Relaxed surfaces of Ba2Mg5Ag5 (Pmmm)

Miller indices refer to the conventional cell with roughly a = 4.7 Å, b = 6.1 Å, c = 10.5 Å. A slab's termination, or an adsorbate's site, needn't be the most stable one. Unless it was free, the lattice is the bulk crystal's, which may come from another functional.

A (001) slab with CO2H added as an adsorbate (10 Ag, 4 Ba, 1 C, 1 H, 10 Mg and 2 O atoms), relaxed in r2SCAN with the first 12 atoms held:
28
Lattice="4.6185 6.1572 0 -4.6185 6.1572 0 0 0 24.6057" pbc="T T F"
Ba 0 0 6.604
Ba 0 6.157 6.604
Ag -2.309 3.079 6.842
Ag 2.309 3.079 6.842
Ag 0 3.079 8.452
Ag 0 9.236 8.452
Mg -2.309 4.602 9.197
Mg 2.309 4.602 9.197
Mg -2.309 7.712 9.197
Mg 2.309 7.712 9.197
Ag 0 0 10.126
Ag 0 6.157 10.126
Ba 0 3.132 11.892
Ba 0 9.189 11.906
Mg -2.132 6.148 11.995
Mg 2.132 6.148 11.995
Ag 0 0.03 13.073
Ag 0.001 6.134 13.979
Mg -2.816 4.66 14.842
Mg 2.815 4.659 14.84
Mg -2.69 7.702 14.755
Mg 2.69 7.702 14.757
Ag 0 3.597 15.06
Ag 0 8.671 15.062
O -3.486 6.142 16.189
O 3.485 6.14 16.188
C -0.001 0.375 16.616
H -0.002 1.121 17.42

A (001) slab with CO2H added as an adsorbate (10 Ag, 4 Ba, 1 C, 1 H, 10 Mg and 2 O atoms), relaxed in r2SCAN with the first 12 atoms held:
28
Lattice="4.6185 6.1572 0 -4.6185 6.1572 0 0 0 24.6057" pbc="T T F"
Ag 0 3.079 7.047
Ag 0 9.236 7.047
Mg -2.309 4.626 7.453
Mg 2.309 4.626 7.453
Mg -2.309 7.688 7.453
Mg 2.309 7.688 7.453
Ag 0 0 8.21
Ag 0 6.157 8.21
Ba 0 3.079 10.195
Mg -2.309 6.157 10.195
Mg 2.309 6.157 10.195
Ba 0 9.236 10.195
Ag -0.001 0.056 12.087
Ag -0.001 6.099 12.086
Mg -2.354 4.634 12.904
Mg 2.352 4.635 12.908
Mg -2.265 7.678 12.908
Mg 2.263 7.679 12.905
Ag 0.001 3.077 13.573
Ag -0.002 9.238 13.688
Ag -2.293 9.235 15.223
Ag 2.291 9.234 15.215
Ba -0.007 0.272 15.73
Ba -0.007 5.888 15.728
O -0.122 1.957 17.644
O -0.121 4.204 17.644
C -0.126 3.081 18.204
H -0.136 3.081 19.312

A (001) slab with C added as an adsorbate (10 Ag, 4 Ba, 1 C and 10 Mg atoms), relaxed in RPBE with the first 16 atoms held:
25
Lattice="4.7131 6.2802 0 -4.7131 6.2802 0 0 0 24.7813" pbc="T T F"
Ba 0 0 6.669
Ba 0 6.28 6.669
Ag -2.357 3.14 6.801
Ag 2.357 3.14 6.801
Ag 0 3.14 8.503
Ag 0 9.42 8.503
Mg -2.357 4.696 9.262
Mg 2.357 4.696 9.262
Mg -2.357 7.864 9.262
Mg 2.357 7.864 9.262
Ag 0 0 10.209
Ag 0 6.28 10.209
Ba 0 3.14 12.038
Mg -2.357 6.28 12.038
Mg 2.357 6.28 12.038
Ba 0 9.42 12.038
Ag 0 0 13.223
Ag 0 6.28 13.776
Mg -3.09 4.706 15.283
Mg 3.09 4.706 15.283
Mg -3.09 7.855 15.283
Mg 3.09 7.855 15.283
C 0 0 15.442
Ag 0 3.99 15.421
Ag 0 8.57 15.421

A (001) slab with C added as an adsorbate (10 Ag, 4 Ba, 1 C and 10 Mg atoms), relaxed in RPBE with the first 16 atoms held:
25
Lattice="4.7131 6.2802 0 -4.7131 6.2802 0 0 0 24.7813" pbc="T T F"
Ba 0 0 6.669
Ba 0 6.28 6.669
Ag -2.357 3.14 6.801
Ag 2.357 3.14 6.801
Ag 0 3.14 8.503
Ag 0 9.42 8.503
Mg -2.357 4.696 9.262
Mg 2.357 4.696 9.262
Mg -2.357 7.864 9.262
Mg 2.357 7.864 9.262
Ag 0 0 10.209
Ag 0 6.28 10.209
Ba 0 3.14 12.038
Mg -2.357 6.28 12.038
Mg 2.357 6.28 12.038
Ba 0 9.42 12.038
Ag -0.003 12.398 13.996
C -0.004 1.931 14.51
Ag -0.004 6.55 14.456
Mg -2.445 4.865 14.872
Mg 2.438 4.865 14.872
Mg -2.563 8.016 14.881
Mg 2.556 8.016 14.881
Ag -0.004 9.4 15.227
Ag -0.003 3.831 15.49

A (001) slab with C added as an adsorbate (10 Ag, 4 Ba, 1 C and 10 Mg atoms), relaxed in RPBE with the first 14 atoms held:
25
Lattice="4.7131 6.2802 0 -4.7131 6.2802 0 0 0 24.7813" pbc="T T F"
Ag 0 3.14 6.955
Ag 0 9.42 6.955
Mg -2.357 4.709 7.489
Mg 2.357 4.709 7.489
Mg -2.357 7.852 7.489
Mg 2.357 7.852 7.489
Ag 0 0 8.223
Ag 0 6.28 8.223
Ba 0 3.14 10.243
Mg -2.357 6.28 10.243
Mg 2.357 6.28 10.243
Ba 0 9.42 10.243
Ag 0 0 12.073
Ag 0 6.28 12.073
Mg -2.357 4.673 12.961
Mg -2.357 7.887 12.961
Mg 2.357 4.796 13.187
Mg 2.357 7.764 13.187
Ag 0 3.14 13.753
Ag 0 9.42 13.753
C 2.357 6.28 14.773
Ag -2.357 3.278 15.472
Ag -2.357 9.283 15.472
Ba 0.033 6.28 15.767
Ba 4.68 6.28 15.767

A (001) slab (10 Ag, 4 Ba and 10 Mg atoms), relaxed in RPBE with the first 16 atoms held:
24
Lattice="4.7131 6.2802 0 -4.7131 6.2802 0 0 0 24.7813" pbc="T T F"
Ba 0 0 6.669
Ba 0 6.28 6.669
Ag -2.357 3.14 6.801
Ag 2.357 3.14 6.801
Ag 0 3.14 8.503
Ag 0 9.42 8.503
Mg -2.357 4.696 9.262
Mg 2.357 4.696 9.262
Mg -2.357 7.864 9.262
Mg 2.357 7.864 9.262
Ag 0 0 10.209
Ag 0 6.28 10.209
Ba 0 3.14 12.038
Mg -2.357 6.28 12.038
Mg 2.357 6.28 12.038
Ba 0 9.42 12.038
Ag 0 0 13.878
Ag 0 6.28 14.204
Mg -2.479 4.703 14.789
Mg 2.479 4.703 14.789
Mg -2.479 7.858 14.789
Mg 2.479 7.858 14.789
Ag 0 3.379 15.328
Ag 0 9.182 15.328

A (001) slab with O added as an adsorbate (10 Ag, 4 Ba, 10 Mg and 1 O atoms), relaxed in RPBE with the first 16 atoms held:
25
Lattice="4.7131 6.2802 0 -4.7131 6.2802 0 0 0 24.7813" pbc="T T F"
Ba 0 0 6.669
Ba 0 6.28 6.669
Ag -2.357 3.14 6.801
Ag 2.357 3.14 6.801
Ag 0 3.14 8.503
Ag 0 9.42 8.503
Mg -2.357 4.696 9.262
Mg 2.357 4.696 9.262
Mg -2.357 7.864 9.262
Mg 2.357 7.864 9.262
Ag 0 0 10.209
Ag 0 6.28 10.209
Ba 0 3.14 12.038
Mg -2.357 6.28 12.038
Mg 2.357 6.28 12.038
Ba 0 9.42 12.038
Ag 0 0 14.001
Ag 0 6.28 14.001
Mg -2.357 4.651 14.732
Mg 2.357 7.91 14.732
Mg 2.357 4.837 14.92
Mg -2.357 7.724 14.92
Ag -0.082 3.14 15.369
Ag 0.082 9.42 15.369
O 2.357 3.14 15.779

A (001) slab with O added as an adsorbate (10 Ag, 4 Ba, 10 Mg and 1 O atoms), relaxed in RPBE with the first 16 atoms held:
25
Lattice="4.7131 6.2802 0 -4.7131 6.2802 0 0 0 24.7813" pbc="T T F"
Ba 0 0 6.669
Ba 0 6.28 6.669
Ag -2.357 3.14 6.801
Ag 2.357 3.14 6.801
Ag 0 3.14 8.503
Ag 0 9.42 8.503
Mg -2.357 4.696 9.262
Mg 2.357 4.696 9.262
Mg -2.357 7.864 9.262
Mg 2.357 7.864 9.262
Ag 0 0 10.209
Ag 0 6.28 10.209
Ba 0 3.14 12.038
Mg -2.357 6.28 12.038
Mg 2.357 6.28 12.038
Ba 0 9.42 12.038
Ag 0.006 6.28 13.847
Ag 0.005 12.547 14.132
Mg 2.225 4.633 14.741
Mg -2.214 7.91 14.745
Mg -2.207 4.834 14.923
Mg 2.22 7.712 14.929
Ag 0.089 2.838 15.365
Ag -0.069 9.697 15.364
O -2.33 3.133 15.753

A (001) slab with O added as an adsorbate (10 Ag, 4 Ba, 10 Mg and 1 O atoms), relaxed in RPBE with the first 14 atoms held:
25
Lattice="4.7131 6.2802 0 -4.7131 6.2802 0 0 0 24.7813" pbc="T T F"
Ag 0 3.14 6.955
Ag 0 9.42 6.955
Mg -2.357 4.709 7.489
Mg 2.357 4.709 7.489
Mg -2.357 7.852 7.489
Mg 2.357 7.852 7.489
Ag 0 0 8.223
Ag 0 6.28 8.223
Ba 0 3.14 10.243
Mg -2.357 6.28 10.243
Mg 2.357 6.28 10.243
Ba 0 9.42 10.243
Ag 0 0 12.073
Ag 0 6.28 12.073
Mg 2.404 4.74 13.002
Mg -2.309 7.82 13.002
Mg -2.426 4.729 13.093
Mg 2.287 7.832 13.093
Ag -0.029 3.14 13.483
Ag -0.029 9.42 13.661
Ag -2.152 9.42 15.401
Ag 2.012 9.42 15.566
Ba 0.067 0.98 16.174
Ba 0.067 5.301 16.174
O 0.735 3.14 16.802

A (001) slab with O added as an adsorbate (10 Ag, 4 Ba, 10 Mg and 1 O atoms), relaxed in RPBE with the first 16 atoms held:
25
Lattice="4.7131 6.2802 0 -4.7131 6.2802 0 0 0 24.7813" pbc="T T F"
Ba 0 0 6.669
Ba 0 6.28 6.669
Ag -2.357 3.14 6.801
Ag 2.357 3.14 6.801
Ag 0 3.14 8.503
Ag 0 9.42 8.503
Mg -2.357 4.696 9.262
Mg 2.357 4.696 9.262
Mg -2.357 7.864 9.262
Mg 2.357 7.864 9.262
Ag 0 0 10.209
Ag 0 6.28 10.209
Ba 0 3.14 12.038
Mg -2.357 6.28 12.038
Mg 2.357 6.28 12.038
Ba 0 9.42 12.038
Ag -0.023 0.098 13.434
Ag -0.055 6.262 13.989
Ag -2.277 8.173 14.481
Mg 2.342 7.876 14.681
Mg -2.563 4.866 15.12
Ag 0.1 3.602 15.43
Mg -1.09 10.716 15.403
Mg 0.33 0.871 16.154
O 0.533 11.501 16.214

A (001) slab with O added as an adsorbate (10 Ag, 4 Ba, 10 Mg and 1 O atoms), relaxed in RPBE with the first 14 atoms held:
25
Lattice="4.7131 6.2802 0 -4.7131 6.2802 0 0 0 24.7813" pbc="T T F"
Ag 0 3.14 6.955
Ag 0 9.42 6.955
Mg -2.357 4.709 7.489
Mg 2.357 4.709 7.489
Mg -2.357 7.852 7.489
Mg 2.357 7.852 7.489
Ag 0 0 8.223
Ag 0 6.28 8.223
Ba 0 3.14 10.243
Mg -2.357 6.28 10.243
Mg 2.357 6.28 10.243
Ba 0 9.42 10.243
Ag 0 0 12.073
Ag 0 6.28 12.073
Mg -2.357 4.694 12.949
Mg -2.357 7.868 12.949
Mg 2.357 4.793 13.198
Mg 2.357 7.772 13.197
Ag 0.001 3.143 13.764
Ag -0.001 9.424 13.764
O 2.357 6.283 14.614
Ag -2.357 3.511 15.525
Ag -2.357 9.056 15.525
Ba 0.12 6.284 15.639
Ba 4.593 6.284 15.639

A (001) slab with CO added as an adsorbate (10 Ag, 4 Ba, 1 C, 10 Mg and 1 O atoms), relaxed in RPBE with the first 14 atoms held:
26
Lattice="4.7131 6.2802 0 -4.7131 6.2802 0 0 0 24.7813" pbc="T T F"
Ag 0 3.14 6.955
Ag 0 9.42 6.955
Mg -2.357 4.709 7.489
Mg 2.357 4.709 7.489
Mg -2.357 7.852 7.489
Mg 2.357 7.852 7.489
Ag 0 0 8.223
Ag 0 6.28 8.223
Ba 0 3.14 10.243
Mg -2.357 6.28 10.243
Mg 2.357 6.28 10.243
Ba 0 9.42 10.243
Ag 0 0 12.073
Ag 0 6.28 12.073
Mg -2.331 4.736 13.013
Mg 2.337 4.723 13.029
Mg -2.365 7.836 12.988
Mg 2.366 7.849 12.983
Ag 0.012 9.487 13.714
Ag 0.017 3.154 13.788
Ag 2.353 9.344 15.427
Ag -2.3 9.304 15.46
Ba 4.698 6.272 15.685
Ba -0.022 6.403 15.68
C -2.212 7.568 17.091
O -3.153 7.398 17.817

A (001) slab with CO added as an adsorbate (10 Ag, 4 Ba, 1 C, 10 Mg and 1 O atoms), relaxed in RPBE with the first 14 atoms held:
26
Lattice="4.7131 6.2802 0 -4.7131 6.2802 0 0 0 24.7813" pbc="T T F"
Ag 0 3.14 6.955
Ag 0 9.42 6.955
Mg -2.357 4.709 7.489
Mg 2.357 4.709 7.489
Mg -2.357 7.852 7.489
Mg 2.357 7.852 7.489
Ag 0 0 8.223
Ag 0 6.28 8.223
Ba 0 3.14 10.243
Mg -2.357 6.28 10.243
Mg 2.357 6.28 10.243
Ba 0 9.42 10.243
Ag 0 0 12.073
Ag 0 6.28 12.073
Mg 2.357 7.856 12.934
Mg -2.357 4.745 13.048
Mg 2.357 4.737 12.988
Mg -2.357 7.843 13.025
Ag -0.005 3.181 13.766
Ag 0.005 9.461 13.766
Ag 2.357 3.144 15.445
Ag 2.357 9.307 15.45
Ba 0.109 6.316 15.652
Ba 4.604 6.316 15.652
C 2.357 7.673 17.324
O 2.357 8.089 18.427

A (001) slab with CO added as an adsorbate (10 Ag, 4 Ba, 1 C, 10 Mg and 1 O atoms), relaxed in RPBE with the first 14 atoms held:
26
Lattice="4.7131 6.2802 0 -4.7131 6.2802 0 0 0 24.7813" pbc="T T F"
Ag 0 3.14 6.955
Ag 0 9.42 6.955
Mg -2.357 4.709 7.489
Mg 2.357 4.709 7.489
Mg -2.357 7.852 7.489
Mg 2.357 7.852 7.489
Ag 0 0 8.223
Ag 0 6.28 8.223
Ba 0 3.14 10.243
Mg -2.357 6.28 10.243
Mg 2.357 6.28 10.243
Ba 0 9.42 10.243
Ag 0 0 12.073
Ag 0 6.28 12.073
Mg -2.357 4.717 12.993
Mg 2.352 4.732 13.006
Mg -2.357 7.844 12.993
Mg 2.352 7.829 13.006
Ag -0.011 3.134 13.753
Ag -0.011 9.426 13.753
Ag 2.344 3.14 15.434
Ag 2.344 9.42 15.434
Ba -4.709 6.28 15.654
Ba 0.017 6.28 15.683
C 2.193 6.28 17.572
O 3.151 6.28 18.257

A (001) slab with CO added as an adsorbate (10 Ag, 4 Ba, 1 C, 10 Mg and 1 O atoms), relaxed in RPBE with the first 16 atoms held:
26
Lattice="4.7131 6.2802 0 -4.7131 6.2802 0 0 0 24.7813" pbc="T T F"
Ba 0 0 6.669
Ba 0 6.28 6.669
Ag -2.357 3.14 6.801
Ag 2.357 3.14 6.801
Ag 0 3.14 8.503
Ag 0 9.42 8.503
Mg -2.357 4.696 9.262
Mg 2.357 4.696 9.262
Mg -2.357 7.864 9.262
Mg 2.357 7.864 9.262
Ag 0 0 10.209
Ag 0 6.28 10.209
Ba 0 3.14 12.038
Mg -2.357 6.28 12.038
Mg 2.357 6.28 12.038
Ba 0 9.42 12.038
Ag -4.708 6.276 13.804
Ag -0.02 6.255 14.149
Mg -2.511 4.682 14.761
Mg 2.498 7.838 14.762
Mg -2.501 7.854 14.772
Mg 2.516 4.69 14.882
Ag -0.018 3.383 15.3
Ag 0.012 9.1 15.311
C 2.635 5.276 17.073
O 2.698 5.573 18.184

A (001) slab with H2O added as an adsorbate (10 Ag, 4 Ba, 2 H, 10 Mg and 1 O atoms), relaxed in r2SCAN with the first 12 atoms held:
27
Lattice="4.6185 6.1572 0 -4.6185 6.1572 0 0 0 24.6057" pbc="T T F"
Ag 0 3.079 7.047
Ag 0 9.236 7.047
Mg -2.309 4.626 7.453
Mg 2.309 4.626 7.453
Mg -2.309 7.688 7.453
Mg 2.309 7.688 7.453
Ag 0 0 8.21
Ag 0 6.157 8.21
Ba 0 3.079 10.195
Mg -2.309 6.157 10.195
Mg 2.309 6.157 10.195
Ba 0 9.236 10.195
Ag 0.006 6.162 12.059
Ag 4.612 6.162 12.059
Mg -2.309 4.637 12.84
Mg 2.309 4.623 12.908
Mg -2.309 7.655 12.896
Mg 2.309 7.664 12.927
Ag -0.003 3.042 13.648
Ag 0.003 9.2 13.648
Ag -2.309 3.268 15.24
Ag -2.309 9.123 15.242
Ba 0.043 6.089 15.566
Ba -0.043 12.246 15.566
H 2.309 7.815 16.869
O 2.309 6.903 17.294
H 2.309 7.079 18.243

A (001) slab with H2O added as an adsorbate (10 Ag, 4 Ba, 2 H, 10 Mg and 1 O atoms), relaxed in r2SCAN with the first 12 atoms held:
27
Lattice="4.6185 6.1572 0 -4.6185 6.1572 0 0 0 24.6057" pbc="T T F"
Ag 0 3.079 7.047
Ag 0 9.236 7.047
Mg -2.309 4.626 7.453
Mg 2.309 4.626 7.453
Mg -2.309 7.688 7.453
Mg 2.309 7.688 7.453
Ag 0 0 8.21
Ag 0 6.157 8.21
Ba 0 3.079 10.195
Mg -2.309 6.157 10.195
Mg 2.309 6.157 10.195
Ba 0 9.236 10.195
Ag 0 0.042 12.041
Ag 0 6.119 12.061
Mg -2.358 4.654 12.915
Mg 2.358 4.654 12.915
Mg -2.292 7.679 12.884
Mg 2.292 7.679 12.884
Ag 0 3.142 13.574
Ag 0 9.224 13.691
Ag -2.271 3.031 15.239
Ag 2.271 3.031 15.239
Ba 0 6.107 15.522
Ba 0 0.148 15.596
H -0.76 9.934 17.151
H 0.76 9.934 17.151
O 0 10.447 17.5

A (001) slab with H2O added as an adsorbate (10 Ag, 4 Ba, 2 H, 10 Mg and 1 O atoms), relaxed in r2SCAN with the first 12 atoms held:
27
Lattice="4.6185 6.1572 0 -4.6185 6.1572 0 0 0 24.6057" pbc="T T F"
Ba 0 0 6.604
Ba 0 6.157 6.604
Ag -2.309 3.079 6.842
Ag 2.309 3.079 6.842
Ag 0 3.079 8.452
Ag 0 9.236 8.452
Mg -2.309 4.602 9.197
Mg 2.309 4.602 9.197
Mg -2.309 7.712 9.197
Mg 2.309 7.712 9.197
Ag 0 0 10.126
Ag 0 6.157 10.126
Ba 0.004 3.049 11.893
Mg -2.396 6.157 11.932
Ba 0.004 9.266 11.893
Mg 2.412 6.157 11.981
Ag -0.011 6.157 13.446
Ag -4.527 6.157 13.99
Mg -2.041 4.603 14.68
Mg 2.017 4.605 14.698
Mg -2.041 7.711 14.68
Mg 2.017 7.71 14.698
Ag -0.006 2.641 15.076
Ag -0.006 9.673 15.076
O 2.285 6.157 16.334
H 3.243 6.157 16.534
H 1.784 6.157 17.163

A (001) slab with NH3 added as an adsorbate (10 Ag, 4 Ba, 3 H, 10 Mg and 1 N atoms), relaxed in r2SCAN with the first 12 atoms held:
28
Lattice="4.6185 6.1572 0 -4.6185 6.1572 0 0 0 24.6057" pbc="T T F"
Ba 0 0 6.604
Ba 0 6.157 6.604
Ag -2.309 3.079 6.842
Ag 2.309 3.079 6.842
Ag 0 3.079 8.452
Ag 0 9.236 8.452
Mg -2.309 4.602 9.197
Mg 2.309 4.602 9.197
Mg -2.309 7.712 9.197
Mg 2.309 7.712 9.197
Ag 0 0 10.126
Ag 0 6.157 10.126
Ba 0.027 3.115 11.866
Mg -2.237 6.146 11.939
Ba -0.023 9.221 11.903
Mg 2.23 6.132 11.962
Ag -0.007 0.016 13.529
Ag -0.019 6.144 14.024
Mg 2.513 7.785 14.479
Mg -2.554 4.632 14.665
Mg -2.533 7.717 14.658
Mg 2.576 4.658 14.87
Ag -0.01 3.448 15.031
Ag 0.013 8.816 15.089
N 2.585 5.363 16.961
H 1.754 5.909 17.173
H 3.397 5.936 17.172
H 2.599 4.57 17.595

A (001) slab with NH3 added as an adsorbate (10 Ag, 4 Ba, 3 H, 10 Mg and 1 N atoms), relaxed in r2SCAN with the first 12 atoms held:
28
Lattice="4.6185 6.1572 0 -4.6185 6.1572 0 0 0 24.6057" pbc="T T F"
Ag 0 3.079 7.047
Ag 0 9.236 7.047
Mg -2.309 4.626 7.453
Mg 2.309 4.626 7.453
Mg -2.309 7.688 7.453
Mg 2.309 7.688 7.453
Ag 0 0 8.21
Ag 0 6.157 8.21
Ba 0 3.079 10.195
Mg -2.309 6.157 10.195
Mg 2.309 6.157 10.195
Ba 0 9.236 10.195
Ag 0 12.286 12.038
Ag 0 6.184 12.053
Mg -2.298 4.634 12.888
Mg 2.298 4.634 12.888
Mg -2.344 7.664 12.914
Mg 2.344 7.664 12.914
Ag 0 9.187 13.599
Ag 0 3.075 13.686
Ag -2.336 3.124 15.254
Ag 2.336 3.124 15.254
Ba 0 6.184 15.5
Ba 0 12.209 15.585
H -0.808 2.227 17.618
H 0.808 2.227 17.618
N 0 1.654 17.869
H 0 1.55 18.878

A (001) slab (10 Ag, 4 Ba and 10 Mg atoms), relaxed in r2SCAN with the first 12 atoms held:
24
Lattice="4.6185 6.1572 0 -4.6185 6.1572 0 0 0 24.6057" pbc="T T F"
Ba 0 0 6.604
Ba 0 6.157 6.604
Ag -2.309 3.079 6.842
Ag 2.309 3.079 6.842
Ag 0 3.079 8.452
Ag 0 9.236 8.452
Mg -2.309 4.602 9.197
Mg 2.309 4.602 9.197
Mg -2.309 7.712 9.197
Mg 2.309 7.712 9.197
Ag 0 0 10.126
Ag 0 6.157 10.126
Ba 0 3.104 11.886
Mg -2.244 6.156 11.948
Mg 2.243 6.158 11.948
Ba 0.001 9.207 11.881
Ag 0 12.306 13.588
Ag 0.004 6.161 14.053
Mg 2.521 7.706 14.648
Mg -2.515 4.609 14.653
Mg 2.516 4.608 14.657
Mg -2.521 7.708 14.651
Ag -0.001 3.445 15.061
Ag 0 8.882 15.052
